Relaxed surfaces of BaTiO3 (R3m)

Miller indices refer to the conventional cell with roughly a = 5.7 Å, c = 7.0 Å. A slab's termination, or an adsorbate's site, needn't be the most stable one. Unless it was free, the lattice is the bulk crystal's, which may come from another functional.

A (10-10) slab (7 Ba, 21 O and 7 Ti atoms), relaxed in r2SCAN+rVV10 with the first 13 atoms held:
35
Lattice="5.6555 0 0 0 6.9539 0 0 0 27.2283" pbc="T T F"
Ba 2.828 0 11.994
O 0 0.097 12.02
Ti 2.828 3.392 11.994
O 1.436 2.415 12.798
O 4.22 2.415 12.798
Ti 0 1.074 13.627
Ba 0 4.636 13.627
O 2.828 4.733 13.652
O 1.392 0.097 14.43
O 4.264 0.097 14.43
Ba 2.828 2.318 15.259
O 0 2.415 15.285
Ti 2.828 5.71 15.259
O 2.828 2.051 7.614
Ba 2.828 4.462 8.576
O 0 4.484 8.831
Ti 2.828 1.006 8.979
O 1.389 6.905 9.423
O 4.266 6.905 9.423
Ti 0 5.599 10.184
O 2.828 2.306 10.344
Ba 0 2.258 10.373
O 1.434 4.637 11.134
O 4.221 4.637 11.134
O 1.46 4.734 16.083
O 4.196 4.734 16.083
Ba 0 0.078 16.839
O 2.828 0.063 16.936
Ti 0 3.582 17.047
O 1.394 2.426 17.832
O 4.262 2.426 17.833
Ti 2.828 1.334 18.278
O 0 4.809 18.333
Ba 2.828 4.864 18.678
O 2.828 0.319 19.661

A (11-20) slab (6 Ba, 18 O and 6 Ti atoms), relaxed in r2SCAN+rVV10:
30
Lattice="4.0043 0 0 0.021 5.6704 0 0 0 32.7225" pbc="T T F"
O 2.051 4.25 8.134
Ba 0.03 2.865 9.172
O 0.042 0.16 9.302
Ti 2.033 5.47 9.37
O 2.049 1.6 10.624
O 2.058 4.361 10.795
Ba 0.005 0.019 12.143
Ti 1.961 2.753 12.088
O 0.081 2.906 12.09
O 2.048 1.486 13.471
O 2.059 4.33 13.58
Ba 4.014 2.83 14.935
O 0.07 0.069 14.955
Ti 1.978 5.587 14.956
O 2.05 1.509 16.368
O 2.06 4.345 16.355
Ti 1.968 2.752 17.767
O 0.081 2.904 17.767
Ba 4.024 5.666 17.788
O 2.048 1.495 19.142
O 2.058 4.321 19.252
O 0.07 0.071 20.632
Ba 0.015 2.855 20.58
Ti 1.972 5.589 20.634
O 2.047 1.526 21.927
O 2.059 4.435 22.098
Ti 2.023 2.635 23.353
O 0.053 2.996 23.42
Ba 0.02 0.03 23.55
O 2.041 1.415 24.588

A (10-10) slab (7 Ba, 21 O and 7 Ti atoms), relaxed in r2SCAN+rVV10 with the first 15 atoms held:
35
Lattice="5.6555 0 0 0 6.9539 0 0 0 28.0064" pbc="T T F"
O 1.392 0.097 11.943
O 4.264 0.097 11.943
Ba 2.828 2.318 12.772
O 0 2.415 12.798
Ti 2.828 5.71 12.772
O 1.436 4.733 13.576
O 4.22 4.733 13.576
Ba 0 0 14.405
O 2.828 0.097 14.43
Ti 0 3.392 14.405
O 1.392 2.415 15.209
O 4.264 2.415 15.209
Ti 2.828 1.074 16.038
Ba 2.828 4.636 16.038
O 0 4.733 16.063
O 2.828 4.445 8.393
Ba 2.828 6.852 9.343
O 0 6.849 9.618
Ti 2.828 3.388 9.75
O 1.391 2.343 10.192
O 4.265 2.343 10.192
Ti 0 1.019 10.978
Ba 0 4.624 11.14
O 2.828 4.702 11.121
O 1.415 0.14 16.929
O 4.241 0.14 16.929
O 2.828 2.463 17.495
Ti 0 5.659 17.608
Ba 0 2.38 17.744
O 1.393 4.901 18.534
O 4.262 4.901 18.534
Ti 2.828 3.24 19.195
Ba 2.828 0.061 19.449
O 1.52 2.268 19.833
O 4.136 2.268 19.833

A (10-10) slab (11 Ba, 33 O and 11 Ti atoms), relaxed in r2SCAN+rVV10 with the first 18 atoms held:
55
Lattice="5.6555 0 0 0 6.9539 0 0 0 33.7587" pbc="T T F"
O 2.828 4.733 13.652
O 1.392 0.097 14.43
O 4.264 0.097 14.43
Ba 2.828 2.318 15.259
O 0 2.415 15.285
Ti 2.828 5.71 15.259
O 1.436 4.733 16.063
O 4.22 4.733 16.063
Ba 0 0 16.892
O 2.828 0.097 16.918
Ti 0 3.392 16.892
O 1.392 2.415 17.696
O 4.264 2.415 17.696
Ti 2.828 1.074 18.525
Ba 2.828 4.636 18.525
O 0 4.733 18.55
O 1.436 0.097 19.328
O 4.22 0.097 19.328
O 2.828 2.07 7.624
Ba 2.828 4.488 8.575
O 0 4.528 8.841
Ti 2.828 1.058 9.013
O 1.387 6.942 9.449
O 4.269 6.942 9.449
Ti 0 5.665 10.169
O 2.828 2.373 10.339
Ba 0 2.307 10.406
O 1.435 4.686 11.154
O 4.221 4.686 11.154
O 0 0.127 12.039
Ti 2.828 3.507 12.024
Ba 2.828 6.934 12.04
O 1.441 2.427 12.776
O 4.214 2.427 12.776
Ti 0 1.087 13.61
Ba 0 4.655 13.596
Ba 0 2.336 20.161
O 2.828 2.402 20.196
Ti 0 5.782 20.211
O 1.411 4.702 20.997
O 4.244 4.702 20.997
O 0 0.017 21.735
Ba 2.828 0.078 21.735
Ti 2.828 3.431 21.753
O 1.444 2.412 22.625
O 4.211 2.411 22.625
Ba 0 4.753 23.377
O 2.828 4.713 23.469
Ti 0 1.352 23.614
O 1.387 0.14 24.335
O 4.269 0.14 24.335
Ti 2.828 6.009 24.78
O 0 2.523 24.919
Ba 2.828 2.595 25.21
O 2.828 5.008 26.177
